Relaxed surfaces of Ti4MoNi3 (Pmm2)

Miller indices refer to the conventional cell with roughly a = 3.0 Å, b = 4.1 Å, c = 9.3 Å. A slab's termination, or an adsorbate's site, needn't be the most stable one. Unless it was free, the lattice is the bulk crystal's, which may come from another functional.

A (001) slab (2 Mo, 6 Ni and 8 Ti atoms), relaxed in r2SCAN with the first 8 atoms held:
16
Lattice="2.941 0 0 0 4.0843 0 0 0 31.7105" pbc="T T F"
Ti 0 2.042 12.222
Ni 1.471 0 12.74
Ni 1.471 2.042 14.245
Ti 0 0 14.838
Ti 1.471 2.042 16.872
Mo 0 0 17.415
Ni 0 2.042 19.242
Ti 1.471 0 19.801
Mo 0 0 7.744
Ti 1.471 2.042 7.677
Ni 0 2.042 9.738
Ti 1.471 0 10.209
Ti 0 2.042 21.729
Ni 1.471 0 22.279
Ni 1.471 2.042 23.798
Ti 0 0 24.253

A (111) slab (5 Mo, 15 Ni and 20 Ti atoms), relaxed in r2SCAN with the first 12 atoms held:
40
Lattice="5.033 0 0 1.7186 9.817 0 0 0 24.7519" pbc="T T F"
Mo 1.596 2.593 10.436
Ni 2.455 7.585 10.457
Ni 3.253 4.074 12.037
Ni 4.112 8.754 11.98
Ti 6.629 9.33 12.124
Ti 5.77 4.617 12.173
Ti 2.394 1.486 12.619
Ti 3.253 6.501 12.646
Mo 4.91 2.012 12.751
Ni 5.77 7.004 12.772
Ni 2.394 8.174 14.295
Ni 1.535 3.494 14.352
Ti 3.715 6.027 7.706
Ti 2.755 1.094 7.791
Ti 0.922 3.671 7.916
Ti 1.785 8.568 7.947
Mo 3.364 3.488 7.966
Ni 5.243 1.304 8.225
Ni 1.164 6.235 8.27
Ni 4.268 8.307 8.302
Ni 5.816 9.544 9.813
Ni 4.865 4.777 9.865
Ti 1.619 0.117 10.028
Ti 2.446 5.16 10.058
Ti 4.092 2.317 10.238
Ti 5.032 7.165 10.322
Ti 4.867 8.908 14.342
Ti 4.058 4.069 14.445
Ti 0.448 0.825 14.925
Ti 1.545 5.901 14.885
Ni 4.101 6.506 15.076
Mo 2.948 1.551 15.518
Ni 5.81 7.838 16.373
Ni 4.978 3.087 16.506
Ti 3.269 8.452 16.664
Ti 2.435 3.753 16.821
Ti 4.883 5.544 17.146
Ni 2.396 6.102 17.111
Ti 4.128 0.188 17.413
Mo 1.518 1.19 17.364

A (110) slab (5 Mo, 15 Ni and 20 Ti atoms), relaxed in r2SCAN with the first 16 atoms held:
40
Lattice="5.033 0 0 0 9.5224 0 0 0 25.44" pbc="T T F"
Ni 4.972 5.696 10.93
Ti 2.455 6.255 10.93
Ti 4.972 8.198 10.93
Ni 2.455 8.717 10.93
Ni 4.112 0.699 12.123
Ti 1.596 1.292 12.123
Ti 4.112 3.326 12.123
Mo 1.596 3.869 12.123
Ni 3.253 5.696 13.317
Ti 0.737 6.255 13.317
Ti 3.253 8.198 13.317
Ni 0.737 8.717 13.317
Ni 2.394 0.699 14.51
Ti 4.91 1.292 14.51
Ti 2.394 3.326 14.51
Mo 4.91 3.869 14.51
Ti 2.004 4.257 7.048
Ti 5.003 1.254 7.461
Mo 4.568 3.805 7.535
Ni 2.365 1.925 7.848
Ti 4.034 6.411 8.478
Ti 1.665 8.297 8.568
Ni 1.343 5.814 8.73
Ni 4.099 8.869 8.658
Mo 3.326 4.078 9.507
Ni 0.858 0.736 9.711
Ti 0.852 3.259 9.697
Ti 3.4 1.413 9.918
Ni 1.742 5.717 15.641
Ti 4.14 6.379 15.579
Ti 1.501 8.282 15.733
Ni 4.038 8.866 15.81
Ni 0.664 1.111 16.778
Ti 3.168 1.498 16.831
Mo 3.693 4.109 16.874
Ti 1.229 3.779 17.173
Ni 0.21 6.164 17.658
Ni 2.315 8.941 17.862
Ti 2.588 6.515 17.953
Ti 4.84 8.549 18.042

A (010) slab (3 Mo, 9 Ni and 12 Ti atoms), relaxed in r2SCAN with the first 8 atoms held:
24
Lattice="2.941 0 0 0 9.5224 0 0 0 24.9108" pbc="T T F"
Ni 1.471 0.806 11.434
Ti 1.471 3.267 11.434
Mo 0 5.653 11.434
Ti 0 8.23 11.434
Ti 0 1.324 13.476
Ni 0 3.827 13.476
Ti 1.471 6.196 13.476
Ni 1.471 8.824 13.476
Mo 0 5.685 7.093
Ni 1.471 0.854 7.5
Ti 1.471 3.369 7.555
Ti 0 8.151 7.609
Ti 1.471 6.118 9.245
Ni 0 3.928 9.345
Ti 0 1.331 9.379
Ni 1.471 8.783 9.455
Ti 0 8.184 15.276
Ni 1.471 0.706 15.543
Ti 1.471 3.233 15.547
Mo 0 5.672 15.778
Ni 1.471 7.879 17.137
Ti 0 0.822 17.373
Ni 0 3.312 17.52
Ti 1.471 5.365 17.761
